Relaxed structures from a DFT study of Li on Be's site in BeO (P63mc)

They can include metastable forms and reference structures, such as a clean host or a free molecule. Learned potentials proposed many of the starting structures, and made any amorphous part.

A periodic cell (149 Be, 1 Li and 150 O atoms, charge -1), relaxed in HSE06:
300
Lattice="13.4213 0 0 -6.7107 11.6232 0 0 0 13.0724" pbc="T T T"
Be 5.366 1.551 0.005
Be 8.054 1.551 0.005
Be 4.025 3.873 0.005
Be 9.395 3.873 0.005
Be 5.369 6.201 0.005
Be 8.05 6.201 0.005
O -0.001 1.55 1.646
O 2.682 1.549 1.646
O 10.738 1.549 1.646
O -1.341 3.875 1.646
O 1.34 3.875 1.646
O -2.683 6.201 1.646
O -0.001 6.2 1.646
O 2.681 6.201 1.646
O -4.026 8.525 1.646
O -1.342 8.524 1.646
O 1.341 8.524 1.646
O 4.025 8.525 1.646
O 6.71 8.525 1.646
O -5.369 10.849 1.646
O -2.685 10.847 1.646
O -0.001 10.846 1.646
O 2.684 10.847 1.646
O 5.368 10.849 1.646
O 5.367 1.546 1.653
O 8.053 1.546 1.653
O 4.022 3.876 1.653
O 6.71 3.875 1.651
O 9.398 3.876 1.653
O 5.365 6.202 1.653
O 8.055 6.202 1.653
Be 1.342 0.775 2.179
Be 4.026 0.775 2.18
Be 6.71 0.774 2.181
Be 9.394 0.775 2.18
Be 12.078 0.775 2.179
Be -0.001 3.1 2.178
Be 2.684 3.1 2.18
Be 5.371 3.101 2.182
Be 8.049 3.101 2.182
Be 10.736 3.1 2.18
Be -1.343 5.425 2.178
Be 1.342 5.425 2.178
Be 4.025 5.425 2.181
Be 6.71 5.421 2.182
Be 9.395 5.425 2.181
Be -2.685 7.749 2.178
Be -0.001 7.749 2.178
Be 2.684 7.749 2.178
Be 5.368 7.749 2.18
Be 8.052 7.749 2.18
Be -4.027 10.073 2.178
Be -1.342 10.074 2.178
Be 1.341 10.074 2.178
Be 4.025 10.073 2.178
Be 6.71 10.073 2.179
O 1.34 0.775 3.825
O 4.022 0.773 3.822
O 6.71 0.771 3.821
O 9.398 0.773 3.822
O 12.079 0.775 3.825
O -0.001 3.099 3.823
O 2.68 3.098 3.822
O 5.368 3.1 3.828
O 8.052 3.1 3.828
O 10.74 3.098 3.822
O -1.342 5.425 3.823
O 1.34 5.425 3.823
O 4.022 5.427 3.821
O 6.71 5.424 3.828
O 9.398 5.427 3.821
O -2.684 7.75 3.823
O -0.001 7.749 3.824
O 2.683 7.75 3.823
O 5.368 7.753 3.822
O 8.052 7.753 3.822
O -4.028 10.074 3.823
O -1.343 10.073 3.823
O 1.342 10.073 3.823
O 4.026 10.074 3.823
O 6.71 10.075 3.825
Be 5.368 1.549 4.359
Be 8.052 1.549 4.359
Be -0.001 1.55 4.358
Be 2.684 1.55 4.36
Be 10.736 1.55 4.36
Be -1.343 3.874 4.358
Be 1.342 3.874 4.358
Be 4.025 3.876 4.359
Be 6.71 3.875 4.383
Be 9.395 3.876 4.359
Be -2.686 6.199 4.359
Be -0.001 6.199 4.358
Be 2.684 6.199 4.359
Be 5.367 6.199 4.359
Be 8.053 6.199 4.359
Be -4.028 8.524 4.358
Be -1.343 8.524 4.358
Be 1.342 8.524 4.358
Be 4.026 8.524 4.358
Be 6.71 8.523 4.36
Be -5.369 10.848 4.358
Be -2.685 10.849 4.358
Be -0.001 10.849 4.359
Be 2.684 10.849 4.358
Be 5.368 10.848 4.358
O 2.682 1.549 6.003
O 5.366 1.534 5.988
O 8.054 1.534 5.988
O 10.738 1.549 6.003
O -0.001 1.55 6.003
O -1.338 3.876 6
O 1.337 3.876 6
O 4.011 3.881 5.988
O 6.71 3.875 6.025
O 9.409 3.881 5.988
O -2.68 6.202 6.002
O -0.001 6.201 6.002
O 2.679 6.202 6.002
O 5.355 6.209 5.988
O 8.065 6.209 5.988
O -4.023 8.527 6
O -1.342 8.523 6.002
O 1.34 8.523 6.002
O 4.022 8.527 6
O 6.71 8.526 6.003
O -5.369 10.848 6.003
O -2.686 10.844 6
O -0.001 10.843 6.002
O 2.684 10.844 6
O 5.368 10.848 6.003
Be 1.342 0.776 6.538
Be 4.028 0.773 6.54
Be 6.71 0.779 6.537
Be 9.392 0.773 6.54
Be 12.077 0.776 6.538
Be -0.001 3.102 6.537
Be 2.683 3.103 6.54
Be 10.737 3.103 6.54
Be -1.343 5.425 6.537
Be 1.342 5.425 6.537
Be 4.029 5.422 6.537
Be 9.391 5.422 6.537
Be -2.685 7.748 6.537
Be -0.001 7.749 6.536
Be 2.684 7.748 6.537
Be 5.365 7.748 6.54
Be 8.055 7.748 6.54
Be -4.025 10.073 6.537
Be -1.342 10.074 6.537
Be 1.341 10.074 6.537
Be 4.024 10.073 6.537
Be 6.71 10.072 6.538
Be 5.35 3.09 6.558
Be 8.069 3.09 6.558
Be 6.71 5.444 6.558
O 5.229 3.02 8.133
O 8.191 3.02 8.133
O 6.71 5.585 8.133
O 4.006 0.745 8.182
O 9.414 0.745 8.182
O 1.336 0.772 8.182
O 6.71 0.772 8.178
O 12.083 0.772 8.182
O -0.001 3.1 8.183
O 2.648 3.098 8.182
O 10.772 3.098 8.182
O -1.34 5.427 8.182
O 1.339 5.427 8.183
O 4.023 5.426 8.178
O 9.397 5.426 8.178
O -0.001 7.749 8.182
O -2.681 7.75 8.182
O 2.68 7.75 8.183
O 5.351 7.781 8.182
O 8.069 7.781 8.182
O -4.027 10.073 8.183
O -1.342 10.07 8.182
O 1.341 10.07 8.182
O 4.025 10.073 8.183
O 6.71 10.079 8.182
Be 2.683 1.549 8.71
Be 10.737 1.549 8.71
Be -0.001 1.551 8.713
Be 5.349 1.559 8.703
Be 8.071 1.559 8.703
Be -1.338 3.874 8.715
Be 1.336 3.874 8.715
Be 4.024 3.854 8.703
Li 6.71 3.875 8.699
Be 9.396 3.854 8.703
Be -2.693 6.195 8.712
Be -0.001 6.2 8.714
Be 2.691 6.195 8.712
Be 5.385 6.211 8.703
Be 8.035 6.211 8.703
Be -4.025 8.529 8.715
Be -1.342 8.524 8.714
Be 1.341 8.524 8.714
Be 4.023 8.529 8.715
Be 6.71 8.525 8.71
Be -5.369 10.848 8.713
Be -2.688 10.844 8.715
Be 2.686 10.844 8.715
Be 5.367 10.848 8.713
Be -0.001 10.857 8.712
O 2.682 1.549 10.362
O 5.365 1.546 10.365
O 8.055 1.546 10.365
O 10.738 1.549 10.362
O -0.001 1.55 10.362
O -1.34 3.876 10.365
O 1.338 3.876 10.365
O 4.021 3.874 10.365
O 9.399 3.874 10.365
O -2.684 6.2 10.362
O -0.001 6.2 10.362
O 2.683 6.2 10.362
O 5.366 6.203 10.365
O 8.054 6.203 10.365
O -4.024 8.526 10.365
O -1.342 8.523 10.362
O 1.34 8.523 10.362
O 4.023 8.526 10.365
O 6.71 8.525 10.362
O -5.369 10.848 10.362
O -2.685 10.845 10.365
O -0.001 10.847 10.362
O 2.684 10.845 10.365
O 5.368 10.848 10.362
O 6.71 3.875 10.517
Be 1.343 0.776 10.891
Be 4.031 0.779 10.89
Be 6.71 0.785 10.886
Be 9.389 0.779 10.89
Be 12.077 0.776 10.891
Be -0.001 3.101 10.894
Be 2.69 3.103 10.89
Be 5.384 3.109 10.904
Be 8.036 3.109 10.904
Be 10.73 3.103 10.89
Be -1.345 5.424 10.891
Be 1.344 5.424 10.891
Be 4.034 5.419 10.886
Be 6.71 5.405 10.904
Be 9.386 5.419 10.886
Be -2.686 7.747 10.891
Be -0.001 7.749 10.892
Be 2.685 7.747 10.891
Be 5.368 7.742 10.89
Be 8.051 7.742 10.89
Be -4.026 10.073 10.894
Be -1.342 10.075 10.891
Be 1.34 10.075 10.891
Be 4.025 10.073 10.894
Be 6.71 10.071 10.891
O 1.34 0.775 12.54
O 4.023 0.772 12.543
O 6.71 0.775 12.544
O 9.397 0.772 12.543
O 12.079 0.775 12.54
O -0.001 3.099 12.542
O 2.679 3.099 12.543
O 10.741 3.099 12.543
O -1.342 5.425 12.541
O 1.341 5.425 12.541
O 4.026 5.424 12.544
O 9.394 5.424 12.544
O -2.684 7.749 12.541
O -0.001 7.749 12.54
O 2.683 7.749 12.541
O 5.366 7.753 12.543
O 8.054 7.753 12.543
O -4.028 10.074 12.542
O -1.343 10.073 12.541
O 1.341 10.073 12.541
O 4.026 10.074 12.542
O 6.71 10.075 12.54
O 5.352 3.091 12.571
O 8.068 3.091 12.571
O 6.71 5.443 12.571
Be -0.001 1.55 13.071
Be 2.684 1.55 13.07
Be 10.736 1.55 13.07
Be -1.343 3.874 13.071
Be 1.342 3.874 13.071
Be 6.71 3.875 13.06
Be -2.688 6.198 13.07
Be -0.001 6.199 13.071
Be 2.686 6.198 13.07
Be -4.028 8.524 13.071
Be -1.343 8.524 13.071
Be 1.342 8.524 13.071
Be 4.027 8.524 13.071
Be 6.71 8.523 13.07
Be -5.369 10.849 13.071
Be -2.685 10.849 13.071
Be 2.684 10.849 13.071
Be 5.368 10.849 13.071
Be -0.001 10.852 13.07

The perfect supercell (150 Be and 150 O atoms), relaxed in DD-r2SCAN (33.8% exact exchange):
300
Lattice="13.3467 0 0 -6.6734 11.5586 0 0 0 12.998" pbc="T T T"
Be -0.001 1.541 0
Be 2.669 1.541 0
Be 5.338 1.541 0
Be 8.007 1.541 0
Be 10.677 1.541 0
Be -1.335 3.853 0
Be 1.334 3.853 0
Be 4.003 3.853 0
Be 6.673 3.853 0
Be 9.342 3.853 0
Be -2.67 6.165 0
Be -0.001 6.165 0
Be 2.669 6.165 0
Be 5.338 6.165 0
Be 8.007 6.165 0
Be -4.005 8.476 0
Be -1.335 8.476 0
Be 1.334 8.476 0
Be 4.003 8.476 0
Be 6.673 8.476 0
Be -5.339 10.788 0
Be -2.67 10.788 0
Be -0.001 10.788 0
Be 2.669 10.788 0
Be 5.338 10.788 0
O -0.001 1.541 1.637
O 2.669 1.541 1.637
O 5.338 1.541 1.637
O 8.007 1.541 1.637
O 10.677 1.541 1.637
O -1.335 3.853 1.637
O 1.334 3.853 1.637
O 4.003 3.853 1.637
O 6.673 3.853 1.637
O 9.342 3.853 1.637
O -2.67 6.165 1.637
O -0.001 6.165 1.637
O 2.669 6.165 1.637
O 5.338 6.165 1.637
O 8.007 6.165 1.637
O -4.005 8.476 1.637
O -1.335 8.476 1.637
O 1.334 8.476 1.637
O 4.003 8.476 1.637
O 6.673 8.476 1.637
O -5.339 10.788 1.637
O -2.67 10.788 1.637
O -0.001 10.788 1.637
O 2.669 10.788 1.637
O 5.338 10.788 1.637
Be 1.334 0.771 2.167
Be 4.003 0.771 2.167
Be 6.673 0.771 2.167
Be 9.342 0.771 2.167
Be 12.011 0.771 2.167
Be -0.001 3.082 2.167
Be 2.669 3.082 2.167
Be 5.338 3.082 2.167
Be 8.007 3.082 2.167
Be 10.677 3.082 2.167
Be -1.335 5.394 2.167
Be 1.334 5.394 2.167
Be 4.003 5.394 2.167
Be 6.673 5.394 2.167
Be 9.342 5.394 2.167
Be -2.67 7.706 2.167
Be -0.001 7.706 2.167
Be 2.669 7.706 2.167
Be 5.338 7.706 2.167
Be 8.007 7.706 2.167
Be -4.005 10.018 2.167
Be -1.335 10.018 2.167
Be 1.334 10.018 2.167
Be 4.003 10.018 2.167
Be 6.673 10.018 2.167
O 1.334 0.771 3.804
O 4.003 0.771 3.804
O 6.673 0.771 3.804
O 9.342 0.771 3.804
O 12.011 0.771 3.804
O -0.001 3.082 3.804
O 2.669 3.082 3.804
O 5.338 3.082 3.804
O 8.007 3.082 3.804
O 10.677 3.082 3.804
O -1.335 5.394 3.804
O 1.334 5.394 3.804
O 4.003 5.394 3.804
O 6.673 5.394 3.804
O 9.342 5.394 3.804
O -2.67 7.706 3.804
O -0.001 7.706 3.804
O 2.669 7.706 3.804
O 5.338 7.706 3.804
O 8.007 7.706 3.804
O -4.005 10.018 3.804
O -1.335 10.018 3.804
O 1.334 10.018 3.804
O 4.003 10.018 3.804
O 6.673 10.018 3.804
Be -0.001 1.541 4.333
Be 2.669 1.541 4.333
Be 5.338 1.541 4.333
Be 8.007 1.541 4.333
Be 10.677 1.541 4.333
Be -1.335 3.853 4.333
Be 1.334 3.853 4.333
Be 4.003 3.853 4.333
Be 6.673 3.853 4.333
Be 9.342 3.853 4.333
Be -2.67 6.165 4.333
Be -0.001 6.165 4.333
Be 2.669 6.165 4.333
Be 5.338 6.165 4.333
Be 8.007 6.165 4.333
Be -4.005 8.476 4.333
Be -1.335 8.476 4.333
Be 1.334 8.476 4.333
Be 4.003 8.476 4.333
Be 6.673 8.476 4.333
Be -5.339 10.788 4.333
Be -2.67 10.788 4.333
Be -0.001 10.788 4.333
Be 2.669 10.788 4.333
Be 5.338 10.788 4.333
O -0.001 1.541 5.97
O 2.669 1.541 5.97
O 5.338 1.541 5.97
O 8.007 1.541 5.97
O 10.677 1.541 5.97
O -1.335 3.853 5.97
O 1.334 3.853 5.97
O 4.003 3.853 5.97
O 6.673 3.853 5.97
O 9.342 3.853 5.97
O -2.67 6.165 5.97
O -0.001 6.165 5.97
O 2.669 6.165 5.97
O 5.338 6.165 5.97
O 8.007 6.165 5.97
O -4.005 8.476 5.97
O -1.335 8.476 5.97
O 1.334 8.476 5.97
O 4.003 8.476 5.97
O 6.673 8.476 5.97
O -5.339 10.788 5.97
O -2.67 10.788 5.97
O -0.001 10.788 5.97
O 2.669 10.788 5.97
O 5.338 10.788 5.97
Be 1.334 0.771 6.499
Be 4.003 0.771 6.499
Be 6.673 0.771 6.499
Be 9.342 0.771 6.499
Be 12.011 0.771 6.499
Be -0.001 3.082 6.499
Be 2.669 3.082 6.499
Be 5.338 3.082 6.499
Be 8.007 3.082 6.499
Be 10.677 3.082 6.499
Be -1.335 5.394 6.499
Be 1.334 5.394 6.499
Be 4.003 5.394 6.499
Be 6.673 5.394 6.499
Be 9.342 5.394 6.499
Be -2.67 7.706 6.499
Be -0.001 7.706 6.499
Be 2.669 7.706 6.499
Be 5.338 7.706 6.499
Be 8.007 7.706 6.499
Be -4.005 10.018 6.499
Be -1.335 10.018 6.499
Be 1.334 10.018 6.499
Be 4.003 10.018 6.499
Be 6.673 10.018 6.499
O 1.334 0.771 8.136
O 4.003 0.771 8.136
O 6.673 0.771 8.136
O 9.342 0.771 8.136
O 12.011 0.771 8.136
O -0.001 3.082 8.136
O 2.669 3.082 8.136
O 5.338 3.082 8.136
O 8.007 3.082 8.136
O 10.677 3.082 8.136
O -1.335 5.394 8.136
O 1.334 5.394 8.136
O 4.003 5.394 8.136
O 6.673 5.394 8.136
O 9.342 5.394 8.136
O -2.67 7.706 8.136
O -0.001 7.706 8.136
O 2.669 7.706 8.136
O 5.338 7.706 8.136
O 8.007 7.706 8.136
O -4.005 10.018 8.136
O -1.335 10.018 8.136
O 1.334 10.018 8.136
O 4.003 10.018 8.136
O 6.673 10.018 8.136
Be -0.001 1.541 8.666
Be 2.669 1.541 8.666
Be 5.338 1.541 8.666
Be 8.007 1.541 8.666
Be 10.677 1.541 8.666
Be -1.335 3.853 8.666
Be 1.334 3.853 8.666
Be 4.003 3.853 8.666
Be 6.673 3.853 8.666
Be 9.342 3.853 8.666
Be -2.67 6.165 8.666
Be -0.001 6.165 8.666
Be 2.669 6.165 8.666
Be 5.338 6.165 8.666
Be 8.007 6.165 8.666
Be -4.005 8.476 8.666
Be -1.335 8.476 8.666
Be 1.334 8.476 8.666
Be 4.003 8.476 8.666
Be 6.673 8.476 8.666
Be -5.339 10.788 8.666
Be -2.67 10.788 8.666
Be -0.001 10.788 8.666
Be 2.669 10.788 8.666
Be 5.338 10.788 8.666
O -0.001 1.541 10.303
O 2.669 1.541 10.303
O 5.338 1.541 10.303
O 8.007 1.541 10.303
O 10.677 1.541 10.303
O -1.335 3.853 10.303
O 1.334 3.853 10.303
O 4.003 3.853 10.303
O 6.673 3.853 10.303
O 9.342 3.853 10.303
O -2.67 6.165 10.303
O -0.001 6.165 10.303
O 2.669 6.165 10.303
O 5.338 6.165 10.303
O 8.007 6.165 10.303
O -4.005 8.476 10.303
O -1.335 8.476 10.303
O 1.334 8.476 10.303
O 4.003 8.476 10.303
O 6.673 8.476 10.303
O -5.339 10.788 10.303
O -2.67 10.788 10.303
O -0.001 10.788 10.303
O 2.669 10.788 10.303
O 5.338 10.788 10.303
Be 1.334 0.771 10.832
Be 4.003 0.771 10.832
Be 6.673 0.771 10.832
Be 9.342 0.771 10.832
Be 12.011 0.771 10.832
Be -0.001 3.082 10.832
Be 2.669 3.082 10.832
Be 5.338 3.082 10.832
Be 8.007 3.082 10.832
Be 10.677 3.082 10.832
Be -1.335 5.394 10.832
Be 1.334 5.394 10.832
Be 4.003 5.394 10.832
Be 6.673 5.394 10.832
Be 9.342 5.394 10.832
Be -2.67 7.706 10.832
Be -0.001 7.706 10.832
Be 2.669 7.706 10.832
Be 5.338 7.706 10.832
Be 8.007 7.706 10.832
Be -4.005 10.018 10.832
Be -1.335 10.018 10.832
Be 1.334 10.018 10.832
Be 4.003 10.018 10.832
Be 6.673 10.018 10.832
O 1.334 0.771 12.469
O 4.003 0.771 12.469
O 6.673 0.771 12.469
O 9.342 0.771 12.469
O 12.011 0.771 12.469
O -0.001 3.082 12.469
O 2.669 3.082 12.469
O 5.338 3.082 12.469
O 8.007 3.082 12.469
O 10.677 3.082 12.469
O -1.335 5.394 12.469
O 1.334 5.394 12.469
O 4.003 5.394 12.469
O 6.673 5.394 12.469
O 9.342 5.394 12.469
O -2.67 7.706 12.469
O -0.001 7.706 12.469
O 2.669 7.706 12.469
O 5.338 7.706 12.469
O 8.007 7.706 12.469
O -4.005 10.018 12.469
O -1.335 10.018 12.469
O 1.334 10.018 12.469
O 4.003 10.018 12.469
O 6.673 10.018 12.469

A periodic cell (149 Be, 1 Li and 150 O atoms, charge +1, net moment 2 μB), relaxed in DD-r2SCAN (33.8% exact exchange):
300
Lattice="13.3467 0 0 -6.6734 11.5586 0 0 0 12.998" pbc="T T T"
Be -0.001 1.539 0.003
Be 2.665 1.537 0.005
Be 5.337 1.522 0.014
Be 8.009 1.522 0.014
Be 10.68 1.537 0.005
Be 6.673 3.847 0.029
Be -1.331 3.852 0.005
Be 1.329 3.852 0.005
Be 3.986 3.856 0.016
Be 9.359 3.856 0.016
Be -2.661 6.168 0.005
Be -0.001 6.166 0.003
Be 2.659 6.168 0.005
Be 5.321 6.173 0.019
Be 8.025 6.173 0.019
Be -3.998 8.48 0.005
Be -1.333 8.477 0.002
Be 1.331 8.477 0.002
Be 3.997 8.48 0.005
Be 6.673 8.481 0.006
Be -5.339 10.788 0.003
Be -2.67 10.784 0.003
Be -0.001 10.782 0.003
Be 2.668 10.784 0.003
Be 5.338 10.788 0.003
O -0.001 1.54 1.637
O 2.668 1.54 1.638
O 5.338 1.542 1.641
O 8.007 1.542 1.641
O 10.677 1.54 1.638
O -1.335 3.853 1.638
O 1.334 3.853 1.638
O 4.003 3.852 1.641
O 6.673 3.853 1.643
O 9.342 3.852 1.641
O -2.669 6.165 1.637
O -0.001 6.165 1.637
O 2.667 6.165 1.637
O 5.338 6.164 1.642
O 8.007 6.164 1.642
O -4.004 8.476 1.636
O -1.335 8.477 1.637
O 1.334 8.477 1.637
O 4.002 8.476 1.636
O 6.673 8.476 1.636
O -5.339 10.787 1.637
O -2.67 10.788 1.637
O -0.001 10.788 1.637
O 2.668 10.788 1.637
O 5.338 10.787 1.637
Be 1.333 0.77 2.168
Be 4 0.768 2.17
Be 6.673 0.766 2.173
Be 9.346 0.768 2.17
Be 12.013 0.77 2.168
Be -0.001 3.08 2.168
Be 2.663 3.079 2.17
Be 5.334 3.079 2.177
Be 8.011 3.079 2.177
Be 10.682 3.079 2.17
Be -1.332 5.394 2.168
Be 1.331 5.394 2.168
Be 3.996 5.394 2.168
Be 6.673 5.394 2.174
Be 9.35 5.394 2.168
Be -2.667 7.707 2.167
Be -0.001 7.706 2.167
Be 2.665 7.707 2.167
Be 5.336 7.713 2.165
Be 8.009 7.713 2.165
Be -4.004 10.019 2.167
Be -1.335 10.017 2.168
Be 1.334 10.017 2.168
Be 4.003 10.019 2.167
Be 6.673 10.021 2.166
O 1.334 0.77 3.803
O 4.002 0.771 3.803
O 6.673 0.77 3.804
O 9.343 0.771 3.803
O 12.012 0.77 3.803
O -0.001 3.081 3.802
O 2.667 3.081 3.802
O 5.34 3.084 3.813
O 8.005 3.084 3.813
O 10.678 3.081 3.802
O -1.334 5.395 3.803
O 1.333 5.395 3.803
O 3.998 5.395 3.799
O 6.673 5.392 3.816
O 9.347 5.395 3.799
O -2.669 7.707 3.803
O -0.001 7.707 3.803
O 2.667 7.707 3.803
O 5.337 7.71 3.798
O 8.009 7.71 3.798
O -4.004 10.018 3.802
O -1.335 10.018 3.803
O 1.334 10.018 3.803
O 4.003 10.018 3.802
O 6.673 10.018 3.802
Be -0.001 1.541 4.332
Be 2.667 1.54 4.333
Be 5.337 1.535 4.335
Be 8.009 1.535 4.335
Be 10.678 1.54 4.333
Be 6.673 3.842 4.34
Be -1.332 3.853 4.331
Be 1.331 3.853 4.331
Be 3.995 3.852 4.331
Be 9.35 3.852 4.331
Be -2.663 6.167 4.33
Be -0.001 6.166 4.331
Be 2.662 6.167 4.33
Be 5.323 6.173 4.307
Be 8.023 6.173 4.307
Be -3.999 8.481 4.327
Be -1.333 8.478 4.332
Be 1.332 8.478 4.332
Be 3.998 8.481 4.327
Be 6.673 8.482 4.324
Be -5.339 10.79 4.331
Be -2.669 10.788 4.331
Be -0.001 10.787 4.334
Be 2.668 10.788 4.331
Be 5.337 10.79 4.331
O 5.327 6.174 5.949
O 8.019 6.174 5.949
O -0.001 1.54 5.969
O 2.666 1.541 5.97
O 5.335 1.535 5.965
O 8.01 1.535 5.965
O 10.679 1.541 5.97
O -1.33 3.855 5.966
O 1.329 3.855 5.966
O 3.989 3.86 5.962
O 6.673 3.863 6.024
O 9.356 3.86 5.962
O -2.667 6.167 5.97
O -0.001 6.167 5.968
O 2.665 6.167 5.97
O -4.002 8.478 5.967
O -1.335 8.477 5.97
O 1.333 8.477 5.97
O 4.001 8.478 5.967
O 6.673 8.475 5.967
O -5.34 10.786 5.969
O -2.671 10.785 5.967
O -0.001 10.788 5.971
O 2.67 10.785 5.967
O 5.338 10.786 5.969
Be 6.673 5.422 6.341
Be 1.332 0.77 6.497
Be 3.998 0.764 6.499
Be 6.673 0.771 6.499
Be 9.347 0.764 6.499
Be 12.014 0.77 6.497
Be -0.001 3.081 6.497
Be 2.654 3.08 6.498
Be 5.296 3.062 6.514
Be 8.05 3.062 6.514
Be 10.691 3.08 6.498
Be -1.329 5.393 6.495
Be 1.328 5.393 6.495
Be 3.988 5.391 6.486
Be 9.357 5.391 6.486
Be -2.664 7.708 6.495
Be -0.001 7.707 6.497
Be 2.662 7.708 6.495
Be 5.33 7.721 6.476
Be 8.016 7.721 6.476
Be -4.003 10.021 6.494
Be -1.334 10.019 6.498
Be 1.333 10.019 6.498
Be 4.002 10.021 6.494
Be 6.673 10.023 6.494
O 3.985 0.746 8.136
O 9.36 0.746 8.136
O 1.328 0.764 8.136
O 6.673 0.778 8.138
O 12.017 0.764 8.136
O 5.202 3.024 8.113
O 8.143 3.024 8.113
O -0.001 3.08 8.135
O 2.631 3.079 8.136
O 10.715 3.079 8.136
O -1.33 5.395 8.136
O 1.328 5.395 8.136
O 3.996 5.395 8.138
O 9.349 5.395 8.138
O 6.673 5.671 8.06
O -2.668 7.705 8.137
O -0.001 7.706 8.136
O 2.667 7.705 8.137
O 5.335 7.712 8.131
O 8.011 7.712 8.131
O -4.007 10.012 8.135
O -1.335 10.017 8.137
O 1.334 10.017 8.137
O 4.006 10.012 8.135
O 6.673 10.013 8.136
Li 6.673 3.818 8.485
Be -0.001 1.539 8.664
Be 2.659 1.534 8.661
Be 5.312 1.533 8.65
Be 8.033 1.533 8.65
Be 10.687 1.534 8.661
Be 3.964 3.826 8.657
Be 9.381 3.826 8.657
Be -1.32 3.85 8.665
Be 1.319 3.85 8.665
Be -2.645 6.166 8.665
Be -0.001 6.168 8.665
Be 2.644 6.166 8.665
Be 5.215 6.231 8.706
Be 8.131 6.231 8.706
Be -3.981 8.494 8.667
Be -1.329 8.48 8.665
Be 1.328 8.48 8.665
Be 3.98 8.494 8.667
Be 6.673 8.494 8.67
Be -5.34 10.789 8.665
Be -2.671 10.781 8.664
Be -0.001 10.793 8.662
Be 2.67 10.781 8.664
Be 5.338 10.789 8.665
O -0.001 1.539 10.304
O 2.665 1.538 10.304
O 5.33 1.536 10.307
O 8.015 1.536 10.307
O 10.68 1.538 10.304
O 3.99 3.849 10.31
O 9.355 3.849 10.31
O -1.329 3.854 10.306
O 1.328 3.854 10.306
O -2.669 6.163 10.304
O -0.001 6.166 10.303
O 2.668 6.163 10.304
O 5.333 6.165 10.304
O 8.013 6.165 10.304
O -4.003 8.475 10.301
O -1.335 8.475 10.303
O 1.333 8.475 10.303
O 4.002 8.475 10.301
O 6.673 8.472 10.303
O -5.34 10.784 10.303
O -2.672 10.781 10.304
O -0.001 10.789 10.303
O 2.671 10.781 10.304
O 5.338 10.784 10.303
O 6.673 3.852 10.538
Be 1.33 0.768 10.833
Be 3.991 0.754 10.833
Be 6.673 0.763 10.834
Be 9.355 0.754 10.833
Be 12.015 0.768 10.833
Be -0.001 3.079 10.836
Be 2.643 3.075 10.836
Be 10.702 3.075 10.836
Be -1.328 5.393 10.836
Be 1.327 5.393 10.836
Be 3.98 5.386 10.849
Be 9.366 5.386 10.849
Be -2.662 7.707 10.836
Be -0.001 7.706 10.834
Be 2.661 7.707 10.836
Be 5.328 7.732 10.845
Be 8.017 7.732 10.845
Be -4.004 10.02 10.835
Be -1.334 10.015 10.833
Be 1.333 10.015 10.833
Be 4.003 10.02 10.835
Be 6.673 10.025 10.835
Be 5.226 3.015 10.871
Be 8.119 3.015 10.871
Be 6.673 5.515 10.884
O 1.334 0.768 12.469
O 4.003 0.769 12.47
O 6.673 0.771 12.471
O 9.343 0.769 12.47
O 12.012 0.768 12.469
O -0.001 3.08 12.471
O 2.667 3.081 12.471
O 5.334 3.08 12.477
O 8.011 3.08 12.477
O 10.679 3.081 12.471
O -1.335 5.393 12.47
O 1.333 5.393 12.47
O 4.002 5.393 12.474
O 6.673 5.398 12.476
O 9.343 5.393 12.474
O -2.669 7.705 12.469
O -0.001 7.705 12.469
O 2.668 7.705 12.469
O 5.337 7.704 12.47
O 8.008 7.704 12.47
O -4.005 10.016 12.469
O -1.335 10.017 12.469
O 1.334 10.017 12.469
O 4.004 10.016 12.469
O 6.673 10.015 12.468
